Relaxed structures from a DFT study of these cases:
- an O vacancy with added N near the interface of orthorhombic Hf0.5Zr0.5O2(100) on amorphous SiO2
- an O vacancy near the interface of orthorhombic Hf0.5Zr0.5O2(100) on amorphous SiO2

They can include metastable forms and reference structures, such as a clean host or a free molecule. Learned potentials proposed many of the starting structures, and made any amorphous part.

A periodic cell (Hf25O174Si37Zr25), relaxed in r2SCAN:
261
Lattice="11.3069 0 0 0.0483 11.343 0 0 0 25.8547" pbc="T T T"
O 11.194 10.251 0.035
O 6.731 1.027 0.143
O 9.305 1.824 0.236
O 2.844 5.998 0.16
O 4.929 7.642 0.219
O 7.252 8.814 0.235
O 0.321 6.747 0.304
O 4.871 4.082 0.392
O 2.449 10.917 0.378
Zr 2.433 1.823 0.928
Zr 9.111 4.076 0.92
Hf 1.079 4.938 0.931
Hf 3.553 9.3 1.084
Zr 11.295 8.576 1.175
Hf 5.917 2.742 1.339
Zr 4.64 5.822 1.263
Zr 6.847 10.665 1.27
Hf 10.469 0.584 1.429
Hf 8.226 7.371 1.383
O 8.812 10.705 1.729
O 4.264 1.55 1.754
O 10.915 3.632 1.804
O 6.592 6.164 1.837
O 1.855 8.417 1.882
O 7.703 3.279 2.407
O 2.036 3.389 2.409
O 5.328 10.056 2.4
O 0.952 1.054 2.459
O 9.919 7.887 2.542
O 8.902 5.572 2.556
O 4.163 7.89 2.641
O 6.505 0.984 2.73
O 3.241 5.557 2.659
O 11.04 10.205 2.695
O 0.715 6.073 2.911
O 7.495 8.655 2.941
O 5.309 3.969 2.996
O 3.019 10.674 3.018
O 9.798 1.582 3.102
Zr 4.613 0.479 3.608
Zr 0.282 2.809 3.604
Zr 7.074 5.074 3.623
Zr 2.43 7.3 3.609
Zr 9.285 9.653 3.721
Hf 5.658 8.562 3.941
Hf 7.969 1.774 4.011
Hf 3.444 4.04 3.995
Hf 10.32 6.259 3.992
Hf 1.265 10.847 3.986
O 3.485 1.948 4.42
O 5.842 6.499 4.44
O 10.339 4.19 4.494
O 1.246 8.759 4.494
O 8.124 11.067 4.53
O 0.513 1.248 5.047
O 7.322 3.515 5.049
O 9.59 8.049 5.032
O 5.081 10.307 5.015
O 2.771 5.776 5.11
O 1.686 3.525 5.196
O 8.487 5.783 5.184
O 3.947 8.05 5.224
O 6.194 1.26 5.296
O 10.729 10.34 5.324
O 6.987 8.781 5.635
O 4.702 4.207 5.689
O 0.199 6.48 5.694
O 2.487 11.051 5.703
O 9.178 1.952 5.78
Zr 4.602 6.311 6.243
Zr 2.312 1.773 6.269
Zr 9.135 4.036 6.278
Zr 0.089 8.585 6.293
Zr 6.881 10.863 6.274
Hf 8.141 7.386 6.547
Hf 5.893 2.845 6.63
Hf 1.403 5.102 6.634
Hf 3.666 9.651 6.582
Hf 10.376 0.576 6.679
O 4.179 1.676 7.109
O 6.448 6.171 7.072
O 1.951 8.518 7.116
O 10.973 3.948 7.157
O 8.681 10.781 7.246
O 0.863 1.086 7.64
O 9.9 7.903 7.607
O 5.426 10.196 7.626
O 7.657 3.398 7.722
O 3.193 5.62 7.684
O 8.784 5.641 7.801
O 4.339 7.938 7.791
O 6.591 1.115 7.926
O 2.031 3.369 7.866
O 11.021 10.182 7.953
O 0.79 6.228 8.313
O 7.528 8.499 8.257
O 5.274 3.885 8.406
O 3.087 10.737 8.359
O 9.794 1.715 8.466
Zr 4.763 0.639 8.895
Zr 0.244 2.854 8.933
Zr 6.945 5.201 8.905
Zr 2.587 7.4 8.85
Zr 9.161 9.676 8.974
Hf 10.235 6.322 9.093
Hf 5.711 8.67 9.233
Hf 1.273 10.768 9.222
Hf 7.931 1.974 9.345
Hf 3.457 3.998 9.333
O 5.743 6.603 9.669
O 1.279 8.704 9.667
O 3.479 1.919 9.812
O 10.286 4.284 9.785
O 9.676 8.047 10.144
O 8.431 0.002 10.184
O 0.567 1.17 10.189
O 2.731 5.807 10.248
O 5.273 10.455 10.208
O 7.298 3.717 10.444
O 8.422 5.961 10.383
O 3.931 8.154 10.448
O 6.203 1.429 10.471
O 1.638 3.493 10.538
O 10.816 10.261 10.582
O 7.279 9.09 10.707
O 4.663 4.364 11.031
O 11.332 6.437 10.965
O 2.378 10.821 11.085
O 9.083 2.231 11.209
Zr 0.195 8.448 11.399
Hf 10.23 0.634 11.486
Zr 9.052 4.322 11.536
Zr 4.412 6.463 11.476
Zr 6.699 11.043 11.533
Zr 2.407 1.415 11.615
Hf 8.266 7.621 11.727
Hf 1.281 5.143 11.762
O 6.381 6.565 12.126
Hf 5.892 3.144 12.189
O 4.285 1.9 12.322
O 10.915 3.83 12.389
O 1.764 8.425 12.479
O 0.472 1.397 12.695
O 9.851 8.548 12.749
O 2.846 6.029 12.838
Hf 3.292 9.683 12.797
O 5.209 10.566 12.923
O 8.872 5.986 12.984
O 6.409 1.257 13.051
O 9.61 11.053 13.112
O 2.017 3.375 13.209
O 4.605 7.895 13.246
O 3.051 0.341 13.349
O 7.509 4.013 13.268
O 7.262 8.589 13.284
Si 0.426 2.859 13.382
Si 4.759 0.756 13.532
Si 6.146 7.477 13.516
O 0.578 5.745 13.608
O 4.694 3.916 13.727
Si 9.913 9.688 13.946
Si 7.895 5.36 14.16
Si 1.939 6.211 14.287
Si 3.242 3.782 14.384
O 0.116 9.505 14.508
O 6.65 6.354 14.605
O 2.809 9.62 14.69
O 11.181 2.81 14.843
O 4.889 0.979 15.184
O 2.718 5.093 15.163
O 8.862 9.559 15.157
O 1.686 7.425 15.284
Si 1.478 9.023 15.309
O 2.953 2.571 15.422
O 8.736 5.151 15.521
O 0.29 0.412 16.038
Si 11.097 1.929 16.183
Si 4.206 1.993 16.263
O 9.522 1.844 16.522
O 9.572 7.484 16.545
O 5.118 3.325 16.558
Si 8.98 8.995 16.665
Si 9.427 5.891 16.799
O 1.26 9.482 16.856
O 10.816 5.126 17.123
Si 0.208 10.643 17.228
O 0.603 2.757 17.302
O 7.542 3.22 17.412
O 7.53 9.04 17.418
O 10.041 9.967 17.421
O 3.765 1.468 17.756
Si 6.064 3.689 17.81
Si 8.755 2.29 17.865
Si 11.135 3.897 18.146
O 8.622 5.712 18.173
O 6.09 5.253 18.254
O 0.449 0.151 18.576
O 8.231 0.966 18.605
O 9.798 3.173 18.747
Si 6.906 8.918 18.927
O 5.596 2.776 19.057
Si 7.34 5.889 19.107
O 5.293 8.998 19.183
Si 4.263 1.889 19.269
O 0.749 4.358 19.354
O 7.273 7.449 19.473
O 1.262 6.938 19.704
O 7.557 10.083 19.828
Si 8.334 0.112 19.965
O 0.491 9.41 19.988
O 4.662 0.558 20.076
Si 0.126 10.966 20.059
O 3.296 2.72 20.303
Si 1.195 5.474 20.392
O 9.88 11.099 20.366
O 7.51 5.077 20.49
O 2.977 8.807 20.507
Si 1.451 8.287 20.579
Si 4.583 8.81 20.645
O 2.665 5.16 20.947
O 7.792 1.048 21.138
O 0.855 0.45 21.18
O 5.096 4.381 21.201
Si 3.579 3.923 21.392
O 5.082 7.457 21.379
Si 4.631 0.203 21.663
Si 6.579 4.651 21.74
O 0.189 5.529 21.663
O 5.034 9.979 21.678
O 0.914 8.006 22.087
O 3.188 0.447 22.281
Si 7.147 1.707 22.426
O 7.178 3.31 22.383
O 5.648 1.115 22.532
Si 1.631 0.661 22.56
Si 0.399 6.646 22.823
O 6.475 5.821 22.854
Si 5.413 7.042 22.908
O 3.365 3.638 22.982
O 1.351 2.137 23.16
O 8.034 1.341 23.74
O 4.064 6.663 23.691
O 10.344 6.738 23.674
O 6.118 8.26 23.731
O 1.232 10.909 23.678
O 1.583 6.266 23.837
Si 2.502 2.839 24.103
Si 2.792 6.956 24.679
O 3.302 1.713 24.929
Si 7.921 1.855 25.248
O 2.632 8.483 25.18
Si 10.17 6.413 25.264
Si 5.858 8.678 25.251
Si 1.144 11.085 25.264
O 1.88 3.578 25.461
O 10.677 4.764 25.504
O 7.438 3.361 25.616
O 5.194 10.101 25.65
O 0.595 1.211 25.784
O 8.629 5.865 25.806
O 9.672 7.965 25.849
